Relaxed point defects in Rh3Co2 (R-3m)

Each is one defect in a periodic cell, named by the atoms that it adds and removes. Nearby atoms may have rearranged, and its site needn't be the most stable one. Unless it was free, the lattice is the bulk crystal's, which may come from another functional.

One Co vacancy (Co47Rh72, net moment 1.3 μB), relaxed in r2SCAN:
119
Lattice="0 -9.1593 0 7.9322 4.5796 0 14.5423 12.9757 21.2367" pbc="T T T"
Rh 5.288 -4.58 -0.002
Co 3.967 -5.342 2.112
Co 7.935 -3.052 2.112
Co 2.648 -3.05 2.109
Co 5.289 -3.05 2.111
Co 3.968 -0.764 2.111
Co 6.612 -0.761 2.112
Co 9.254 -0.764 2.109
Co 2.642 1.527 2.11
Co 5.289 1.53 2.111
Co 7.93 1.531 2.109
Co 6.611 3.816 2.112
Co 9.254 3.817 2.112
Rh 3.966 -3.814 4.161
Rh 6.61 -3.814 4.163
Rh 5.288 -1.524 4.162
Rh 7.932 -1.523 4.164
Rh 10.576 -1.524 4.161
Rh 3.965 0.766 4.161
Rh 6.61 0.767 4.162
Rh 9.254 0.766 4.16
Rh 5.287 3.056 4.165
Rh 7.932 3.056 4.163
Rh 10.577 3.055 4.164
Rh 9.254 5.346 4.164
Rh 5.288 -4.582 6.463
Rh 6.612 -2.29 6.463
Rh 9.254 -2.29 6.463
Rh 5.289 -0.001 6.461
Rh 7.933 0.003 6.465
Rh 10.577 -0.001 6.46
Rh 6.61 2.288 6.463
Rh 9.257 2.289 6.462
Rh 11.903 2.286 6.465
Rh 7.933 4.579 6.465
Rh 10.578 4.577 6.463
Rh 11.895 6.866 6.466
Co 6.613 -0.758 8.509
Co 9.248 -0.757 8.51
Co 10.583 1.527 8.509
Co 13.26 1.503 8.53
Co 7.934 1.575 8.53
Co 6.608 3.815 8.516
Co 9.255 3.815 8.515
Co 11.901 3.809 8.509
Co 7.932 6.108 8.516
Co 10.534 6.083 8.531
Co 13.212 6.108 8.51
Co 11.894 8.389 8.51
Rh 7.931 -1.535 10.639
Rh 9.254 0.761 10.61
Rh 11.895 0.766 10.611
Rh 10.568 3.059 10.64
Rh 13.217 3.054 10.61
Rh 11.9 5.346 10.609
Rh 14.543 5.341 10.608
Rh 10.579 7.634 10.61
Rh 13.228 7.638 10.64
Rh 7.932 3.066 10.653
Rh 9.243 5.338 10.652
Rh 14.553 9.917 10.653
Co 10.577 -0.001 12.727
Co 9.257 2.253 12.729
Co 11.927 2.274 12.731
Co 14.514 2.312 12.728
Co 10.613 4.594 12.729
Co 13.222 4.58 12.727
Co 15.865 4.612 12.731
Co 14.539 6.83 12.729
Co 9.284 6.892 12.729
Co 11.87 6.854 12.731
Co 13.187 9.175 12.729
Rh 14.559 8.406 14.735
Rh 17.168 8.407 14.734
Rh 15.863 10.668 14.735
Rh 10.576 1.528 14.778
Rh 11.898 3.816 14.779
Rh 14.542 3.819 14.779
Rh 10.564 6.1 14.781
Rh 13.218 6.107 14.779
Rh 15.863 6.12 14.782
Rh 11.897 8.396 14.778
Rh 13.231 10.68 14.781
Rh 17.185 12.978 14.779
Rh 15.865 12.201 17.05
Rh 13.219 3.05 17.072
Rh 11.9 5.341 17.071
Rh 14.543 5.338 17.072
Rh 17.186 5.338 17.071
Rh 13.228 7.634 17.05
Rh 15.865 7.631 17.066
Rh 18.502 7.634 17.051
Rh 11.897 9.92 17.071
Rh 14.544 9.918 17.065
Rh 17.185 9.918 17.066
Rh 18.511 12.21 17.071
Co 13.219 4.578 19.122
Co 15.864 4.558 19.114
Co 14.54 6.868 19.117
Co 17.187 6.868 19.116
Co 19.813 6.877 19.114
Co 13.219 9.157 19.117
Co 15.864 9.158 19.119
Co 18.508 9.156 19.117
Co 14.542 11.448 19.116
Co 17.185 11.449 19.116
Co 19.847 11.458 19.114
Co 18.508 13.737 19.122
Rh 15.864 6.105 21.228
Rh 14.543 8.396 21.23
Rh 17.187 8.396 21.229
Rh 15.865 10.686 21.23
Rh 18.51 10.686 21.228
Rh 21.153 10.686 21.234
Rh 14.543 12.975 21.235
Rh 17.186 12.975 21.234
Rh 19.831 12.975 21.234
Rh 18.508 15.265 21.234
Rh 21.152 15.266 21.228

One Rh vacancy (Co48Rh71, net moment 0.1 μB), relaxed in r2SCAN:
119
Lattice="0 -9.1593 0 7.9322 4.5796 0 14.5423 12.9757 21.2367" pbc="T T T"
Rh 1.322 -6.868 0.006
Rh 2.644 -4.579 0.004
Rh 5.287 -4.58 0.006
Rh 1.323 -2.29 0.006
Rh 3.968 -2.291 0.006
Rh 6.61 -2.288 0.005
Rh 2.645 0 0.006
Rh 5.288 0 0.004
Rh 7.932 0.003 0.008
Rh 3.964 2.289 0.006
Rh 6.609 2.289 0.006
Rh 7.932 4.58 0.011
Co 3.959 -5.354 2.118
Co 2.658 -3.052 2.118
Co 5.315 -3.066 2.13
Co 7.932 -3.048 2.119
Co 3.975 -0.773 2.118
Co 6.615 -0.749 2.119
Co 9.25 -0.748 2.119
Co 2.617 1.513 2.131
Co 5.275 1.527 2.118
Co 7.934 1.561 2.132
Co 6.609 3.817 2.12
Co 9.256 3.817 2.12
Rh 3.968 -3.816 4.166
Rh 6.626 -3.822 4.192
Rh 5.29 -1.527 4.167
Rh 7.931 -1.532 4.173
Rh 10.573 -1.527 4.168
Rh 3.962 0.765 4.167
Rh 6.61 0.77 4.167
Rh 9.253 0.77 4.167
Rh 5.295 3.06 4.173
Rh 7.932 3.076 4.194
Rh 10.569 3.06 4.173
Rh 9.236 5.336 4.193
Rh 7.933 0 6.444
Rh 11.9 2.287 6.442
Rh 11.898 6.866 6.444
Rh 5.335 -4.583 6.457
Rh 6.636 -2.331 6.458
Rh 9.232 -2.329 6.458
Rh 5.289 -0.002 6.47
Rh 10.578 -0.002 6.47
Rh 6.632 2.328 6.46
Rh 9.234 2.329 6.459
Rh 10.532 4.575 6.458
Co 6.621 -0.765 8.5
Co 9.244 -0.767 8.5
Co 7.932 1.509 8.495
Co 10.58 1.534 8.5
Co 13.204 1.535 8.494
Co 6.649 3.841 8.465
Co 9.218 3.838 8.465
Co 11.892 3.807 8.499
Co 7.933 6.059 8.465
Co 10.59 6.113 8.495
Co 13.216 6.112 8.5
Co 11.905 8.387 8.5
Rh 7.933 -1.534 10.603
Rh 9.256 0.765 10.606
Rh 11.9 0.761 10.607
Rh 7.932 3.05 10.601
Rh 10.571 3.056 10.602
Rh 13.223 3.052 10.607
Rh 9.256 5.343 10.601
Rh 11.897 5.34 10.607
Rh 14.542 5.344 10.607
Rh 10.575 7.631 10.607
Rh 13.227 7.635 10.603
Rh 14.54 9.922 10.601
Co 10.577 0 12.723
Co 9.254 2.295 12.72
Co 11.903 2.287 12.722
Co 14.547 2.287 12.721
Co 10.575 4.579 12.721
Co 13.221 4.581 12.722
Co 15.866 4.585 12.721
Co 9.249 6.867 12.721
Co 11.895 6.867 12.721
Co 14.544 6.875 12.721
Co 13.225 9.158 12.72
Co 15.864 9.161 12.721
Rh 10.575 1.528 14.773
Rh 11.898 3.818 14.774
Rh 14.542 3.818 14.771
Rh 10.575 6.108 14.772
Rh 13.219 6.109 14.773
Rh 15.864 6.109 14.772
Rh 11.897 8.397 14.772
Rh 14.542 8.398 14.775
Rh 17.186 8.398 14.773
Rh 13.219 10.688 14.773
Rh 15.864 10.687 14.775
Rh 17.185 12.978 14.774
Rh 13.221 3.051 17.075
Rh 11.899 5.34 17.075
Rh 14.543 5.341 17.075
Rh 17.186 5.34 17.075
Rh 13.22 7.63 17.075
Rh 15.865 7.63 17.075
Rh 18.509 7.63 17.074
Rh 11.899 9.92 17.075
Rh 14.543 9.921 17.076
Rh 17.187 9.92 17.074
Rh 15.865 12.211 17.075
Rh 18.509 12.21 17.074
Co 13.22 4.578 19.127
Co 15.863 4.579 19.128
Co 14.541 6.87 19.126
Co 17.186 6.869 19.126
Co 19.83 6.867 19.127
Co 13.22 9.158 19.127
Co 15.863 9.158 19.126
Co 18.507 9.158 19.126
Co 14.541 11.45 19.128
Co 17.186 11.449 19.126
Co 19.828 11.447 19.126
Co 18.506 13.738 19.126
